Relaxed structures from a DFT study of these cases:
- bis(ethylcyclopentadienyl)ruthenium adsorbed on a full inhibitor layer of butanoic acid (bound by nPrCOOH + OH* → C4H7O2* + H2O; 3.4 per nm²) on amorphous SiO2 with 4.1 OH per nm²
- the reaction [C4H7O2]* + Ru(EtCp)2 → EtCp* + [C4H7O2]Ru(EtCp) (Ru(EtCp)2 = bis(ethylcyclopentadienyl)ruthenium) at a full inhibitor layer of butanoic acid (bound by nPrCOOH + OH* → C4H7O2* + H2O; 3.4 per nm²) on amorphous SiO2 with 4.1 OH per nm²
- the reaction O-H* + Ru(EtCp)2 → O-Ru(EtCp)* + EtCpH (Ru(EtCp)2 = bis(ethylcyclopentadienyl)ruthenium) at a full inhibitor layer of butanoic acid (bound by nPrCOOH + OH* → C4H7O2* + H2O; 3.4 per nm²) on amorphous SiO2 with 4.1 OH per nm²
- bis(ethylcyclopentadienyl)ruthenium adsorbed on a full inhibitor layer of butanoic acid (bound by nPrCOOH + OH* → C4H7O2* + H2O; 3.4 per nm²), less one molecule per cell, on amorphous SiO2 with 4.1 OH per nm²
- the reaction O-H* + Ru(EtCp)2 → O-Ru(EtCp)* + EtCpH (Ru(EtCp)2 = bis(ethylcyclopentadienyl)ruthenium) at a full inhibitor layer of butanoic acid (bound by nPrCOOH + OH* → C4H7O2* + H2O; 3.4 per nm²), less one molecule per cell, on amorphous SiO2 with 4.1 OH per nm²
- the reaction [C4H7O2]* + Ru(EtCp)2 → EtCp* + [C4H7O2]Ru(EtCp) (Ru(EtCp)2 = bis(ethylcyclopentadienyl)ruthenium) at a full inhibitor layer of butanoic acid (bound by nPrCOOH + OH* → C4H7O2* + H2O; 3.4 per nm²), less one molecule per cell, on amorphous SiO2 with 4.1 OH per nm²

They can include metastable forms and reference structures, such as a clean host or a free molecule. Learned potentials proposed many of the starting structures, and made any amorphous part.

A slab (C30H54O64RuSi29), relaxed in r2SCAN+rVV10 with the first 34 atoms held:
178
Lattice="12.0481 0 0 -0.1842 12.0409 0 0 0 30" pbc="T T F"
H 6.495 8.504 6
H 1.397 2.37 6.221
H 5.891 4.253 6.189
H 11.44 11.547 6.236
O 0.269 11.591 6.618
O 0.771 2.226 6.933
O 8.161 3.645 7.092
H 10.633 4.226 7.212
Si 6.606 3.958 7.436
Si 6.571 8.685 7.449
Si 0.771 0.764 7.654
O 7.192 10.182 7.744
H 2.94 4.14 7.884
Si 9.444 3.98 8.027
O 5.941 2.668 8.148
O 7.549 7.546 8.092
O 5.076 8.57 8.086
O 2.237 0.405 8.21
O 6.488 5.182 8.481
O 9.145 0.083 8.704
O 11.695 0.874 8.784
O 9.067 5.368 8.81
O 3.884 10.753 8.875
O 9.703 2.679 8.951
Si 7.654 6.183 8.968
Si 7.948 10.878 9.001
Si 3.326 0.06 9.346
Si 10.2 1.178 9.301
Si 4.285 9.267 9.312
O 8.806 9.659 9.647
O 2.968 8.441 9.835
O 6.863 11.426 10.101
O 5.329 9.28 10.562
O 2.308 11.819 10.685
Si 3.016 4.295 9.33
O 3.026 5.892 9.46
O 4.469 1.162 9.656
Si 5.36 2.512 9.659
O 4.382 3.743 9.99
O 1.805 3.602 10.157
O 7.318 6.45 10.521
Si 2.86 7.021 10.569
O 6.542 2.615 10.766
O 10.336 1.107 10.904
Si 9.181 9.485 11.224
O 1.409 6.787 11.264
O 10.653 10.032 11.517
O 11.732 3.286 11.551
O 4.131 7.035 11.588
Si 1.301 3.312 11.672
O 9.017 7.967 11.74
Si 7.092 11.498 11.712
O 9.03 3.188 11.761
Si 10.443 2.383 11.908
Si 4.989 8.391 11.925
Si 7.591 2.452 11.988
Si 7.691 7.062 11.96
Si 1.985 0.283 12.131
O 7.939 0.874 12.074
O 8.131 10.344 12.091
O 1.959 1.922 12.222
O 0.286 11.841 12.31
O 6.418 7.916 12.525
O 1.699 4.579 12.646
Si 1.169 6.121 12.723
O 5.83 11.34 12.719
Si 11.382 10.659 12.819
O 4.029 9.24 12.906
O 8.072 5.899 13.01
O 2.731 11.579 13.229
O 11.691 6.119 13.311
O 10.712 1.862 13.406
O 7.027 2.856 13.447
O 0.201 9.406 13.375
O 1.891 7.196 13.718
O 10.262 11.302 13.834
Si 3.354 10.274 13.964
Si 10.176 0.754 14.439
Si 1.116 8.504 14.353
Si 5.869 11.426 14.362
Si 8.517 5.658 14.533
O 8.67 1.143 14.839
Si 7.284 2.018 14.841
O 9.027 4.151 14.774
O 7.145 10.489 14.812
O 6.112 0.896 14.853
Si 11.323 6.475 14.86
O 2.294 9.457 14.891
O 9.734 6.648 15
O 4.52 10.776 14.953
H 2.662 1.612 15.18
O 0.621 11.843 15.248
H 9.411 9.434 15.347
O 7.183 6.153 15.39
H 4.92 7.313 15.397
O 0.041 7.82 15.379
H 9.592 4.039 15.583
H 3.098 5.6 15.645
H 4.68 4.831 15.76
O 11.92 5.251 15.778
H 8.108 8.396 15.808
O 11.01 0.933 15.857
C 0.236 0.52 16.036
C 8.663 9.279 16.131
C 7.687 10.411 16.056
C 2.903 1.993 16.174
H 3.987 2.081 16.24
O 6.985 2.851 16.175
C 4.009 5.546 16.244
H 2.486 3.002 16.252
C 4.658 6.917 16.382
H 7.57 3.522 16.546
C 7.023 6.028 16.724
H 3.957 7.629 16.826
C 11.544 4.628 16.916
O 10.508 4.007 16.981
H 11.193 10.036 17.028
O 7.374 11.153 16.95
H 2.745 0.066 17.122
H 3.75 5.137 17.225
C 0.837 1.04 17.303
C 2.359 1.08 17.267
C 5.908 6.876 17.262
O 7.74 5.311 17.387
H 6.317 7.888 17.377
H 0.403 2.022 17.5
H 9.732 8.075 17.53
C 9.31 9.084 17.493
H 1.408 4.233 17.646
H 5.46 0.83 17.709
C 10.398 10.11 17.776
H 9.993 11.123 17.753
H 8.893 1.19 17.965
C 0.506 4.742 18.011
H 0.469 0.392 18.108
H 0.798 5.795 18.082
H 4.794 10.495 18.09
H 2.718 1.412 18.243
H 5.561 3.472 18.169
H 5.684 6.51 18.266
H 8.538 9.132 18.268
C 5.297 1.308 18.664
H 10.847 9.953 18.759
C 5.353 2.716 18.91
C 8.827 1.388 19.024
H 8.936 3.62 19.128
C 5.175 10.295 19.095
H 6.257 10.426 19.06
H 11.68 3.184 19.208
H 4.95 9.254 19.338
C 0.063 4.178 19.351
C 8.843 2.676 19.643
H 11.3 4.793 19.75
C 5.023 0.643 19.905
H 8.418 11.384 19.908
Ru 6.927 1.724 20.022
H 2.023 3.47 19.962
C 8.659 0.412 20.055
H 3.462 11.093 20.12
C 4.553 11.23 20.123
C 5.132 2.93 20.305
C 1.223 4.116 20.335
H 1.654 5.106 20.507
H 5.124 3.885 20.81
C 4.931 1.654 20.916
C 8.691 2.49 21.053
H 4.887 10.956 21.128
C 8.574 1.086 21.318
H 0.899 3.722 21.298
H 8.66 3.277 21.791
H 4.722 1.472 21.96
H 7.758 11.514 22.532
C 8.473 0.422 22.655
H 9.483 0.163 22.999
H 6.79 1.563 23.387
C 7.786 1.266 23.721
H 8.352 2.175 23.932
H 7.69 0.713 24.656

A slab (C30H54O64RuSi29), relaxed in r2SCAN+rVV10 with the first 34 atoms held:
178
Lattice="12.0481 0 0 -0.1842 12.0409 0 0 0 30" pbc="T T F"
H 6.495 8.504 6
H 1.397 2.37 6.221
H 5.891 4.253 6.189
H 11.44 11.547 6.236
O 0.269 11.591 6.618
O 0.771 2.226 6.933
O 8.161 3.645 7.092
H 10.633 4.226 7.212
Si 6.606 3.958 7.436
Si 6.571 8.685 7.449
Si 0.771 0.764 7.654
O 7.192 10.182 7.744
H 2.94 4.14 7.884
Si 9.444 3.98 8.027
O 5.941 2.668 8.148
O 7.549 7.546 8.092
O 5.076 8.57 8.086
O 2.237 0.405 8.21
O 6.488 5.182 8.481
O 9.145 0.083 8.704
O 11.695 0.874 8.784
O 9.067 5.368 8.81
O 3.884 10.753 8.875
O 9.703 2.679 8.951
Si 7.654 6.183 8.968
Si 7.948 10.878 9.001
Si 3.326 0.06 9.346
Si 10.2 1.178 9.301
Si 4.285 9.267 9.312
O 8.806 9.659 9.647
O 2.968 8.441 9.835
O 6.863 11.426 10.101
O 5.329 9.28 10.562
O 2.308 11.819 10.685
Si 3.013 4.295 9.331
O 3.012 5.891 9.469
O 4.469 1.163 9.656
Si 5.36 2.513 9.66
O 4.38 3.744 9.989
O 1.802 3.596 10.156
O 7.317 6.456 10.519
Si 2.855 7.024 10.576
O 6.541 2.618 10.77
O 10.342 1.109 10.904
Si 9.183 9.488 11.222
O 1.409 6.792 11.287
O 10.657 10.034 11.505
O 11.735 3.288 11.564
O 4.131 7.037 11.59
Si 1.305 3.31 11.673
O 9.022 7.97 11.738
Si 7.093 11.499 11.712
O 9.031 3.184 11.767
Si 10.447 2.38 11.914
Si 4.991 8.392 11.925
Si 7.592 2.449 11.99
Si 7.694 7.066 11.956
Si 1.99 0.286 12.131
O 7.946 0.873 12.065
O 8.134 10.345 12.092
O 1.966 1.923 12.224
O 0.291 11.844 12.3
O 6.421 7.917 12.525
O 1.717 4.574 12.646
Si 1.183 6.113 12.743
O 5.835 11.35 12.727
Si 11.396 10.655 12.804
O 4.032 9.242 12.907
O 8.085 5.901 12.997
O 2.743 11.585 13.223
O 0.228 9.402 13.339
O 10.721 1.847 13.408
O 11.714 6.085 13.356
O 7.024 2.835 13.454
O 1.902 7.191 13.739
O 10.284 11.281 13.836
Si 3.358 10.28 13.961
Si 1.124 8.511 14.344
Si 10.191 0.733 14.439
Si 5.873 11.424 14.372
Si 8.543 5.617 14.508
O 9.067 4.109 14.683
O 8.679 1.11 14.827
Si 7.304 1.998 14.845
O 7.144 10.475 14.809
O 6.122 0.888 14.884
Si 11.333 6.481 14.893
O 2.293 9.471 14.887
O 9.739 6.612 15.012
O 4.523 10.773 14.955
H 2.493 1.991 15.171
O 0.666 11.923 15.205
H 9.365 9.365 15.303
H 9.685 3.953 15.448
O 7.192 6.042 15.375
H 4.689 6.554 15.396
O 0.027 7.854 15.365
H 8.069 8.342 15.824
O 11.016 0.912 15.863
O 11.951 5.336 15.901
C 0.26 0.552 16.02
C 8.643 9.226 16.114
C 7.67 10.362 16.058
C 2.803 2.267 16.182
H 3.89 2.368 16.173
O 7.052 2.836 16.193
H 2.375 3.251 16.405
H 4.462 5.121 16.379
C 4.566 6.21 16.425
H 7.693 3.468 16.536
H 2.428 6.545 16.479
C 7.066 5.91 16.71
O 10.579 3.805 16.782
C 11.514 4.562 16.913
H 11.22 9.959 16.946
H 2.82 0.26 16.951
C 3.32 6.832 17.039
H 3.381 7.924 17.036
O 7.343 11.075 16.97
C 2.37 1.222 17.203
C 5.821 6.557 17.233
H 5.981 7.644 17.204
C 0.859 1.058 17.295
O 7.894 5.323 17.374
H 9.747 8.032 17.492
C 9.329 9.042 17.457
H 0.348 1.982 17.571
H 10.041 11.083 17.637
C 10.432 10.065 17.697
H 6.006 1.111 17.794
H 1.299 4.665 17.975
H 0.596 0.325 18.069
H 3.186 6.507 18.074
H 0.257 6.909 18.068
H 4.818 10.683 18.101
H 2.749 1.483 18.193
C 0.228 4.752 18.181
H 5.717 6.27 18.28
H 8.581 9.104 18.253
H 3.914 3.796 18.381
C 5.39 0.779 18.616
H 8.164 2.004 18.718
H 10.883 9.936 18.684
C -0.063 6.14 18.777
C 4.672 11.507 18.782
H 9.841 1.52 18.937
H 11.981 3.967 18.878
H 10.904 6.25 18.908
H 9.381 3.206 19.16
C 9.057 2.177 19.322
H 8.568 11.388 19.283
H 6.147 3.326 19.392
C 4.065 3.903 19.458
C 4.978 1.58 19.729
H 4.242 4.958 19.678
C 5.238 3.039 19.931
H 3.14 3.606 19.958
H 1.726 6.214 20
C 3.916 11.486 19.995
C 0.645 6.326 20.111
C 8.098 11.438 20.252
H 3.388 10.638 20.402
Ru 6 11.959 20.449
H 0.449 7.318 20.52
H 7.318 9.356 20.53
C 4.176 0.747 20.581
C 8.773 1.912 20.796
H 0.308 5.588 20.842
C 7.415 10.366 20.901
H 5.423 3.23 20.992
C 8.171 0.569 21.069
H 8.1 2.681 21.189
H 9.705 2.006 21.37
H 3.713 1.057 21.506
C 6.872 10.865 22.125
C 7.41 0.205 22.227
H 6.301 10.3 22.845
H 7.15 0.868 23.039

A slab (C30H54O64RuSi29), relaxed in r2SCAN+rVV10 with the first 34 atoms held:
178
Lattice="12.0481 0 0 -0.1842 12.0409 0 0 0 30" pbc="T T F"
H 6.495 8.504 6
H 1.397 2.37 6.221
H 5.891 4.253 6.189
H 11.44 11.547 6.236
O 0.269 11.591 6.618
O 0.771 2.226 6.933
O 8.161 3.645 7.092
H 10.633 4.226 7.212
Si 6.606 3.958 7.436
Si 6.571 8.685 7.449
Si 0.771 0.764 7.654
O 7.192 10.182 7.744
H 2.94 4.14 7.884
Si 9.444 3.98 8.027
O 5.941 2.668 8.148
O 7.549 7.546 8.092
O 5.076 8.57 8.086
O 2.237 0.405 8.21
O 6.488 5.182 8.481
O 9.145 0.083 8.704
O 11.695 0.874 8.784
O 9.067 5.368 8.81
O 3.884 10.753 8.875
O 9.703 2.679 8.951
Si 7.654 6.183 8.968
Si 7.948 10.878 9.001
Si 3.326 0.06 9.346
Si 10.2 1.178 9.301
Si 4.285 9.267 9.312
O 8.806 9.659 9.647
O 2.968 8.441 9.835
O 6.863 11.426 10.101
O 5.329 9.28 10.562
O 2.308 11.819 10.685
Si 3.011 4.296 9.331
O 3.016 5.892 9.466
O 4.47 1.163 9.658
Si 5.358 2.514 9.658
O 4.377 3.743 9.989
O 1.799 3.604 10.16
O 7.315 6.457 10.518
Si 2.858 7.024 10.575
O 6.542 2.625 10.765
O 10.337 1.103 10.905
Si 9.193 9.486 11.219
O 1.413 6.793 11.284
O 10.671 10.029 11.497
O 11.734 3.277 11.569
O 4.135 7.036 11.587
Si 1.304 3.313 11.677
O 9.022 7.97 11.735
Si 7.1 11.492 11.712
O 9.034 3.183 11.762
Si 10.444 2.373 11.917
Si 4.989 8.394 11.925
Si 7.592 2.455 11.984
Si 7.691 7.071 11.955
Si 1.994 0.289 12.132
O 7.93 0.876 12.068
O 8.157 10.354 12.091
O 1.972 1.927 12.223
O 0.293 11.851 12.313
O 6.422 7.928 12.524
O 1.7 4.578 12.652
Si 1.175 6.121 12.741
O 5.857 11.306 12.738
Si 11.4 10.651 12.8
O 4.021 9.242 12.899
O 8.068 5.905 13
O 2.746 11.591 13.229
O 11.699 6.121 13.335
O 0.241 9.405 13.332
O 10.704 1.84 13.414
O 7.036 2.854 13.447
O 1.904 7.19 13.739
O 10.284 11.273 13.831
Si 3.36 10.28 13.96
Si 1.13 8.513 14.343
Si 10.17 0.719 14.436
Si 5.882 11.408 14.379
Si 8.523 5.675 14.521
O 9.06 4.175 14.743
O 6.104 0.891 14.84
O 8.658 1.099 14.825
Si 7.287 1.998 14.829
Si 11.309 6.516 14.87
O 2.296 9.473 14.89
O 7.165 10.483 14.873
O 9.717 6.697 14.98
O 4.529 10.759 14.956
H 2.533 1.872 15.139
O 0.653 11.914 15.271
O 7.177 6.132 15.381
H 4.644 6.645 15.43
O 0.032 7.864 15.363
H 9.624 4.046 15.549
O 11.884 5.319 15.837
O 10.973 0.889 15.873
H 9.5 9.764 15.855
C 0.229 0.572 16.046
H 8.323 8.505 15.998
C 2.779 2.271 16.124
H 3.861 2.408 16.163
O 7.026 2.84 16.167
H 2.315 3.26 16.207
C 7.529 10.443 16.183
H 4.444 5.196 16.399
C 8.626 9.457 16.443
H 7.662 3.458 16.541
C 4.542 6.285 16.457
H 2.407 6.619 16.55
C 7.043 5.982 16.713
O 10.5 3.975 16.957
C 11.484 4.68 16.955
O 6.996 11.133 17.014
H 2.777 0.357 17.107
C 3.306 6.888 17.107
H 3.369 7.979 17.138
C 2.312 1.339 17.236
C 5.808 6.636 17.247
H 5.963 7.722 17.211
C 0.8 1.178 17.289
O 7.858 5.37 17.37
H 0.288 2.127 17.461
H 10.959 8.51 17.642
H 5.349 1.034 17.747
H 1.324 4.479 17.826
H 9.706 7.274 17.83
C 8.96 9.31 17.92
H 5.614 3.686 18.037
H 0.498 0.529 18.121
C 0.347 4.887 18.119
H 3.186 6.526 18.132
H 2.65 1.717 18.204
H 0.519 5.966 18.211
C 10.036 8.26 18.17
H 8.675 0.734 18.332
H 5.714 6.352 18.297
H 9.278 10.28 18.313
H 4.566 10.767 18.261
H 8.048 9.053 18.468
C 5.169 1.586 18.658
C 5.312 3.002 18.813
H 8.97 3.376 18.819
H 10.264 8.184 19.235
C 8.62 1.215 19.298
H 11.634 3.235 19.266
C 4.855 10.618 19.304
H 5.942 10.689 19.344
C 11.913 4.279 19.425
C 8.761 2.613 19.554
H 4.554 9.609 19.595
H 10.995 4.784 19.738
C 4.786 1.03 19.923
Ru 6.749 1.99 20.074
H 3.119 11.578 20.133
C 5.035 3.33 20.176
H 1.84 3.851 20.219
C 4.213 11.655 20.215
C 8.324 0.572 20.541
C 0.929 4.382 20.509
H 5.066 4.317 20.612
H 1.2 5.423 20.702
H 7.968 11.557 20.685
C 4.716 2.114 20.859
H 8.472 4.959 20.902
C 8.555 2.848 20.953
H 4.451 11.436 21.261
H 0.577 3.95 21.446
C 8.285 1.577 21.56
C 8.681 4.174 21.636
H 4.456 2.02 21.904
H 9.726 4.315 21.947
H 8.083 1.405 22.606
H 6.733 4.182 22.568
C 7.775 4.34 22.85
H 7.876 5.338 23.279
H 8.021 3.618 23.631

A slab (C16H36O64Si29), relaxed in r2SCAN+rVV10 with the first 34 atoms held:
145
Lattice="12.0481 0 0 -0.1842 12.0409 0 0 0 30" pbc="T T F"
H 6.495 8.504 6
H 1.397 2.37 6.221
H 5.891 4.253 6.189
H 11.44 11.547 6.235
O 0.269 11.591 6.618
O 0.771 2.226 6.933
O 8.161 3.645 7.092
H 10.633 4.226 7.212
Si 6.606 3.958 7.436
Si 6.571 8.685 7.449
Si 0.771 0.764 7.654
O 7.192 10.182 7.744
H 2.94 4.14 7.884
Si 9.444 3.98 8.027
O 5.941 2.668 8.148
O 7.549 7.546 8.092
O 5.076 8.57 8.086
O 2.237 0.405 8.21
O 6.488 5.182 8.481
O 9.145 0.083 8.704
O 11.695 0.874 8.784
O 9.067 5.368 8.81
O 3.884 10.753 8.875
O 9.703 2.679 8.951
Si 7.654 6.183 8.968
Si 7.948 10.878 9.001
Si 3.326 0.06 9.346
Si 10.2 1.178 9.301
Si 4.285 9.267 9.312
O 8.806 9.659 9.647
O 2.968 8.441 9.835
O 6.863 11.426 10.101
O 5.329 9.28 10.562
O 2.308 11.819 10.685
Si 3.015 4.294 9.33
O 3.019 5.891 9.458
O 4.468 1.164 9.654
Si 5.361 2.512 9.661
O 4.383 3.745 9.989
O 1.804 3.597 10.156
O 7.311 6.455 10.516
Si 2.86 7.021 10.568
O 6.538 2.613 10.776
O 10.332 1.104 10.905
Si 9.181 9.485 11.223
O 1.408 6.792 11.264
O 11.727 3.279 11.546
O 10.652 10.035 11.519
O 4.134 7.03 11.582
Si 1.297 3.308 11.669
O 9.017 7.965 11.735
Si 7.089 11.494 11.714
O 9.025 3.183 11.765
Si 10.439 2.378 11.91
Si 4.988 8.388 11.922
Si 7.588 2.447 11.999
Si 7.69 7.062 11.954
Si 1.983 0.282 12.131
O 7.934 0.87 12.082
O 8.132 10.342 12.091
O 1.958 1.921 12.222
O 0.283 11.842 12.308
O 6.418 7.916 12.524
O 1.687 4.578 12.642
Si 1.16 6.121 12.718
O 5.831 11.325 12.724
Si 11.382 10.66 12.822
O 4.018 9.232 12.898
O 8.074 5.886 12.988
O 2.728 11.573 13.226
O 11.677 6.127 13.296
O 10.708 1.862 13.41
O 0.202 9.403 13.368
O 7.033 2.848 13.463
O 1.883 7.187 13.721
O 10.273 11.305 13.846
Si 3.349 10.266 13.959
Si 1.11 8.499 14.35
Si 5.869 11.408 14.369
Si 10.187 0.757 14.455
Si 8.495 5.669 14.521
O 8.995 4.166 14.796
Si 11.3 6.483 14.842
O 7.159 10.486 14.819
O 6.13 0.877 14.857
O 8.685 1.143 14.871
Si 7.289 2.009 14.86
O 2.289 9.45 14.887
O 4.515 10.762 14.946
O 9.711 6.665 14.977
H 4.81 7.195 15.235
O 0.644 11.832 15.244
O 7.148 6.187 15.337
H 2.844 1.517 15.38
O 0.026 7.819 15.372
H 9.421 9.611 15.502
H 9.552 4.059 15.611
H 3.087 5.39 15.552
H 4.711 4.726 15.727
O 11.875 5.241 15.752
H 8.243 8.382 15.799
O 11.048 0.941 15.861
C 0.264 0.499 16.043
C 7.518 10.294 16.118
O 6.974 2.829 16.2
C 3.991 5.425 16.163
C 4.554 6.838 16.236
C 8.643 9.311 16.212
C 3.088 1.759 16.416
H 4.171 1.695 16.523
H 7.508 3.562 16.527
H 2.798 2.8 16.593
H 3.804 7.529 16.63
C 6.937 6.075 16.666
C 11.506 4.64 16.902
O 10.468 4.026 16.992
O 6.944 10.826 17.032
C 5.789 6.919 17.137
H 3.746 5.054 17.162
H 6.15 7.954 17.18
H 2.467 11.829 17.168
C 0.861 0.965 17.337
C 2.377 0.823 17.386
O 7.63 5.368 17.362
H 10.97 10.323 17.353
H 0.541 1.997 17.499
H 1.382 4.261 17.613
H 9.756 8.173 17.634
C 9.2 9.116 17.612
C 0.479 4.765 17.984
H 0.764 5.822 18.048
C 10.112 10.263 18.029
H 9.58 11.217 17.996
H 0.372 0.38 18.126
H 5.563 6.612 18.16
H 8.372 9.015 18.32
H 2.707 1.029 18.408
H 10.492 10.123 19.043
H 11.72 3.191 19.198
C 0.046 4.209 19.331
H 11.248 4.792 19.704
H 2.033 3.624 19.973
C 1.194 4.227 20.331
H 1.563 5.242 20.494
H 0.884 3.826 21.297

A slab (C16H36O64Si29), relaxed in r2SCAN+rVV10 with the first 34 atoms held:
145
Lattice="12.0481 0 0 -0.1842 12.0409 0 0 0 30" pbc="T T F"
H 6.495 8.504 6
H 1.397 2.37 6.221
H 5.891 4.253 6.189
H 11.44 11.547 6.235
O 0.269 11.591 6.618
O 0.771 2.226 6.933
O 8.161 3.645 7.092
H 10.633 4.226 7.212
Si 6.606 3.958 7.436
Si 6.571 8.685 7.449
Si 0.771 0.764 7.654
O 7.192 10.182 7.744
H 2.94 4.14 7.884
Si 9.444 3.98 8.027
O 5.941 2.668 8.148
O 7.549 7.546 8.092
O 5.076 8.57 8.086
O 2.237 0.405 8.21
O 6.488 5.182 8.481
O 9.145 0.083 8.704
O 11.695 0.874 8.784
O 9.067 5.368 8.81
O 3.884 10.753 8.875
O 9.703 2.679 8.951
Si 7.654 6.183 8.968
Si 7.948 10.878 9.001
Si 3.326 0.06 9.346
Si 10.2 1.178 9.301
Si 4.285 9.267 9.312
O 8.806 9.659 9.647
O 2.968 8.441 9.835
O 6.863 11.426 10.101
O 5.329 9.28 10.562
O 2.308 11.819 10.685
Si 3.007 4.296 9.33
O 3.011 5.892 9.461
O 4.47 1.163 9.656
Si 5.357 2.515 9.66
O 4.374 3.744 9.988
O 1.794 3.607 10.159
O 7.321 6.445 10.524
Si 2.853 7.023 10.57
O 6.529 2.628 10.782
O 10.335 1.096 10.906
Si 9.195 9.477 11.217
O 1.401 6.799 11.269
O 10.679 10.004 11.492
O 11.721 3.279 11.558
O 4.127 7.031 11.586
Si 1.29 3.312 11.673
O 9.017 7.96 11.738
Si 7.1 11.482 11.716
O 9.029 3.173 11.752
Si 10.441 2.366 11.916
Si 4.973 8.397 11.919
Si 7.59 2.448 11.992
Si 7.675 7.081 11.959
Si 1.995 0.289 12.133
O 7.918 0.871 12.073
O 8.173 10.357 12.089
O 1.957 1.927 12.218
O 0.303 11.821 12.284
O 6.409 7.944 12.501
O 1.674 4.584 12.647
Si 1.158 6.128 12.724
Si 11.407 10.636 12.788
O 5.87 11.276 12.752
O 3.989 9.236 12.884
O 7.997 5.931 13.046
O 2.757 11.597 13.223
O 11.682 6.161 13.323
O 10.72 1.839 13.414
O 0.218 9.381 13.353
O 7.069 2.849 13.474
O 1.906 7.183 13.724
O 10.318 11.271 13.833
Si 3.362 10.286 13.954
Si 1.141 8.503 14.339
Si 10.213 0.715 14.447
Si 5.905 11.363 14.399
O 9.306 4.167 14.536
Si 8.613 5.627 14.491
O 8.695 1.071 14.829
Si 7.318 1.957 14.839
O 6.145 0.848 14.865
Si 11.304 6.529 14.871
O 2.288 9.481 14.884
O 7.221 10.496 14.887
O 4.537 10.731 14.949
H 10.119 4.053 15.042
O 9.708 6.741 14.959
O 0.898 0.017 15.161
H 3.943 7.483 15.423
O 6.598 7.62 15.362
O 0.082 7.827 15.397
H 4.844 5.096 15.636
O 7.376 5.533 15.595
C 6.397 6.491 15.715
H 9.515 9.981 15.677
O 11.675 5.214 15.785
O 11.003 0.855 15.901
C 0.235 0.441 16.077
H 7.25 3.8 16.086
O 7.17 2.841 16.168
C 7.51 10.421 16.214
C 5.13 5.934 16.283
C 4.02 6.97 16.383
H 8.639 8.674 16.41
H 3.075 6.435 16.523
C 8.821 9.751 16.489
O 1.024 3.816 16.798
C 0.481 4.88 16.814
H 2.803 0.401 17.066
O 6.765 10.863 17.052
H 5.364 5.478 17.252
H 5.129 8.57 17.346
H 11.466 9.698 17.349
H 1.845 10.911 17.373
C 0.706 0.555 17.491
H 0.837 6.866 17.463
C 4.221 7.986 17.499
H 3.39 8.693 17.531
H 0.729 1.624 17.731
C 1.883 11.952 17.708
C 0.571 5.902 17.908
C 9.392 10.118 17.851
H 9.511 11.204 17.905
H 11.986 0.12 18.14
H 10.614 8.342 18.069
C 10.725 9.429 18.106
H 11.602 6.042 18.294
H 4.287 7.493 18.473
H 2.525 5.364 18.602
H 8.67 9.855 18.627
C 1.53 5.523 19.024
H 11.132 9.69 19.085
C 2.323 12.021 19.162
H 3.307 11.57 19.293
H 2.567 1.015 19.507
H 1.226 4.564 19.451
H 1.895 7.557 19.684
H 1.621 11.494 19.815
C 1.575 6.599 20.1
H 0.591 6.746 20.552
H 2.27 6.332 20.897
